Crystal record: Lu4N2Te2Se (C2/m)

This crystal was built from Y4N2S2Se (C2/m; itself a constructed crystal) by replacing Y by Lu, then replacing S by Te.

r2SCAN: meta-GGA DFT (our DFT code), gave the structure
HSE06: hybrid DFT (our DFT code), at the r2SCAN geometry
PBEsol: plane-wave DFT (our DFT code), relaxed for itself
rev-vdW-DF2: plane-wave DFT (VASP), at the r2SCAN geometry

Computing times, on virtual CPUs of a shared AMD EPYC server
Method | k-points | One run
r2SCAN (our DFT code) | 8×8×8 | 3.1 min on 2 CPUs
PBEsol (our DFT code) | 8×8×8 | 87 s on 2 CPUs
rev-vdW-DF2 (VASP) | 8×8×8 | not given
r2SCAN+D3(BJ) (our DFT code) | 8×8×8 | 93 s on 2 CPUs
HSE06 (our DFT code) | 4×4×4 | 1.9 min on 2 CPUs
One run is the wall time to compute the 9-atom cell from scratch, at fixed geometry with those k-points, plus any analysis of its bands, orbitals and charges, which differs between methods.

Spin-orbit coupling is left out of the properties listed below, though the crystal holds Te.

Property | Method and value
Band gap (eV) | r2SCAN gives 1.18, HSE06 gives 1.58, PBEsol gives 0.62, rev-vdW-DF2 gives 0.78
Formation energy (eV/atom) | r2SCAN gives −1.845, PBEsol gives −1.617
Volume per atom (Å³) | r2SCAN gives 23.36, PBEsol gives 22.62
Mean static permittivity | r2SCAN gives 15.9
Bulk modulus (GPa) | PBEsol gives 69
Harmonic-mean electron mass (m_e) | r2SCAN gives 0.505, PBEsol gives 0.437
Harmonic-mean hole mass (m_e) | r2SCAN gives 0.34, PBEsol gives 0.29
Mean electronic permittivity | r2SCAN gives 7.45
Shear modulus (GPa) | PBEsol gives 38

In r2SCAN the gap is indirect; the valence edge is mainly Te p; the conduction edge is mainly Lu d.

At 0 K, r2SCAN finds no imaginary vibration at the zone centre.

The crystal is monoclinic (C2/m). Its primitive cell in fractional coordinates:
a, b, c = 3.947, 7.092, 8.064 Å; α, β, γ = 85.95°, 104.16°, 106.16°
N 0.6504 0.9382 0.3626
N 0.3496 0.0618 0.6374
Te 0.839 0.441 0.2371
Te 0.161 0.559 0.7629
Se 0 0 0
Lu 0.7625 0.8886 0.6363
Lu 0.2375 0.1114 0.3637
Lu 0.5497 0.2498 0.8496
Lu 0.4503 0.7502 0.1504